Relaxed crystal structures

Al2SiO2N2 (P21/m), relaxed in r2SCAN:
{"group": "P2_1/m", "cell": {"a": 7.899, "b": 2.958, "c": 7.678, "beta": 119.01}, "sites": [["Si", "2e", 0.1769, 0.25, 0.7664], ["Al", "2e", 0.2184, 0.25, 0.3991], ["Al", "2e", 0.5823, 0.25, 0.8232], ["O", "2e", 0.3331, 0.25, 0.0234], ["N", "2e", 0.9519, 0.25, 0.2724], ["O", "2e", 0.7047, 0.25, 0.6806], ["N", "2e", 0.3265, 0.25, 0.6679]]}

Al2SiO2N2 (Pm), relaxed in r2SCAN:
{"group": "Pm", "cell": {"a": 7.919, "b": 2.987, "c": 7.606, "beta": 119.86}, "sites": [["Si", "1a", 0.174, 0, 0.764], ["Al", "1b", 0.4045, 0.5, 0.1805], ["Si", "1a", 0.217, 0, 0.4013], ["Al", "1b", 0.8341, 0.5, 0.2383], ["Al", "1a", 0.579, 0, 0.8228], ["Al", "1b", 0.7795, 0.5, 0.6087], ["O", "1a", 0.3436, 0, 0.0255], ["N", "1b", 0.2921, 0.5, 0.3347], ["N", "1a", 0.9721, 0, 0.3028], ["O", "1b", 0.6588, 0.5, 0.9689], ["O", "1a", 0.7036, 0, 0.6788], ["N", "1b", 0.0459, 0.5, 0.7303], ["N", "1a", 0.3204, 0, 0.6627], ["O", "1b", 0.6644, 0.5, 0.3373]]}

Al2SiO2N2 (P2/m), relaxed in r2SCAN:
{"group": "P2/m", "cell": {"a": 7.69, "b": 2.97, "c": 7.731, "beta": 115.88}, "sites": [["Si", "2m", 0.17, 0, 0.2707], ["Al", "2n", 0.2187, 0.5, 0.9661], ["Al", "2m", 0.58, 0, 0.2646], ["O", "2m", 0.3179, 0, 0.4925], ["O", "2n", 0.6536, 0.5, 0.1835], ["N", "2m", 0.3061, 0, 0.1297], ["N", "2n", 0.0385, 0.5, 0.2069]]}

Al4SiO2N4 (R3m), relaxed in r2SCAN:
{"group": "R3m", "cell": {"a": 3.079, "c": 38.526}, "sites": [["Al", "3a", 0, 0, 0], ["O", "3a", 0, 0, 0.6892], ["Al", "3a", 0, 0, 0.7394], ["N", "3a", 0, 0, 0.0821], ["Si", "3a", 0, 0, 0.1336], ["N", "3a", 0, 0, 0.7989], ["N", "3a", 0, 0, 0.1834], ["Al", "3a", 0, 0, 0.8628], ["N", "3a", 0, 0, 0.9136], ["Al", "3a", 0, 0, 0.2602], ["O", "3a", 0, 0, 0.3083]]}

Al2SiO2N2 (Cmc21), relaxed in r2SCAN:
{"group": "Cmc2_1", "cell": {"a": 2.986, "b": 22.938, "c": 4.853}, "sites": [["Al", "4a", 0, 0.0369, 0.5008], ["Al", "4a", 0, 0.5837, -0.001], ["Si", "4a", 0, 0.7252, 0.898], ["O", "4a", 0, 0.5684, 0.3671], ["O", "4a", 0, 0.655, 0.9262], ["N", "4a", 0, 0.0413, 0.8813], ["N", "4a", 0, 0.7549, 0.2298]]}

Al2SiO2N2 (R3m), relaxed in r2SCAN:
{"group": "R3m", "cell": {"a": 5.559, "c": 13.744}, "sites": [["Si", "3a", 0, 0, 0], ["Si", "3a", 0, 0, 0.6368], ["Al", "3a", 0, 0, 0.2593], ["Al", "9b", 0.5047, 0.4953, 0.1292], ["N", "3a", 0, 0, 0.8755], ["N", "9b", 0.8268, 0.1732, 0.0428], ["O", "3a", 0, 0, 0.3908], ["O", "9b", 0.1806, 0.8194, 0.2134]]}

Al2SiO2N2 (Pm), relaxed in r2SCAN:
{"group": "Pm", "cell": {"a": 7.805, "b": 2.959, "c": 7.756, "beta": 119.12}, "sites": [["Si", "1a", 0.174, 0, 0.768], ["Si", "1b", 0.4113, 0.5, 0.167], ["Al", "1a", 0.2328, 0, 0.4055], ["Al", "1b", 0.8215, 0.5, 0.2306], ["Al", "1a", 0.5825, 0, 0.8212], ["Al", "1b", 0.7701, 0.5, 0.5915], ["N", "1a", 0.3288, 0, 0.0299], ["O", "1b", 0.2976, 0.5, 0.3135], ["O", "1a", 0.9697, 0, 0.2808], ["O", "1b", 0.6784, 0.5, 0.9672], ["O", "1a", 0.6938, 0, 0.6684], ["N", "1b", 0.0377, 0.5, 0.7081], ["N", "1a", 0.3236, 0, 0.6646], ["N", "1b", 0.6528, 0.5, 0.3244]]}

Al2SiO2N2 (Pm), relaxed in r2SCAN:
{"group": "Pm", "cell": {"a": 7.675, "b": 2.983, "c": 7.546, "beta": 117.46}, "sites": [["Si", "1a", 0.174, 0, 0.768], ["Al", "1b", 0.4145, 0.5, 0.1562], ["Si", "1a", 0.2334, 0, 0.3927], ["Al", "1b", 0.8349, 0.5, 0.235], ["Al", "1a", 0.5555, 0, 0.8404], ["Al", "1b", 0.769, 0.5, 0.6143], ["N", "1a", 0.3778, 0, 0.004], ["N", "1b", 0.2795, 0.5, 0.3054], ["O", "1a", 0.9755, 0, 0.2924], ["O", "1b", 0.684, 0.5, 0.9753], ["O", "1a", 0.6825, 0, 0.6747], ["N", "1b", 0.0369, 0.5, 0.7228], ["N", "1a", 0.3071, 0, 0.6378], ["O", "1b", 0.6766, 0.5, 0.3443]]}

Al2SiO2N2 (P21/m), relaxed in r2SCAN:
{"group": "P2_1/m", "cell": {"a": 7.51, "b": 3.007, "c": 7.594, "beta": 115.69}, "sites": [["Si", "2e", 0.1681, 0.25, 0.7871], ["Al", "2e", 0.2315, 0.25, 0.4098], ["Al", "2e", 0.5878, 0.25, 0.8364], ["N", "2e", 0.3247, 0.25, 0.0261], ["N", "2e", 0.9629, 0.25, 0.2867], ["O", "2e", 0.6749, 0.25, 0.6445], ["O", "2e", 0.3231, 0.25, 0.6719]]}

Al2SiO2N2 (Pm), relaxed in r2SCAN:
{"group": "Pm", "cell": {"a": 7.682, "b": 3.004, "c": 7.371, "beta": 116.09}, "sites": [["Si", "1a", 0.172, 0, 0.772], ["Al", "1b", 0.4327, 0.5, 0.1609], ["Si", "1a", 0.2286, 0, 0.3761], ["Al", "1b", 0.8514, 0.5, 0.2287], ["Al", "1a", 0.5604, 0, 0.8426], ["Al", "1b", 0.7697, 0.5, 0.6063], ["N", "1a", 0.3787, 0, -0.0023], ["N", "1b", 0.3158, 0.5, 0.3307], ["N", "1a", 0.9881, 0, 0.2842], ["O", "1b", 0.6719, 0.5, 0.9654], ["O", "1a", 0.6864, 0, 0.6737], ["N", "1b", 0.0423, 0.5, 0.7219], ["O", "1a", 0.3119, 0, 0.6382], ["O", "1b", 0.6849, 0.5, 0.3392]]}

BeAlON (Pca21), relaxed in r2SCAN:
{"group": "Pca2_1", "cell": {"a": 5.023, "b": 5.911, "c": 4.645}, "sites": [["Al", "4a", 0.0784, 0.1353, 0], ["Be", "4a", 0.584, 0.3821, 0.0057], ["N", "4a", 0.0657, 0.1435, 0.3998], ["O", "4a", 0.5931, 0.3938, 0.3809]]}
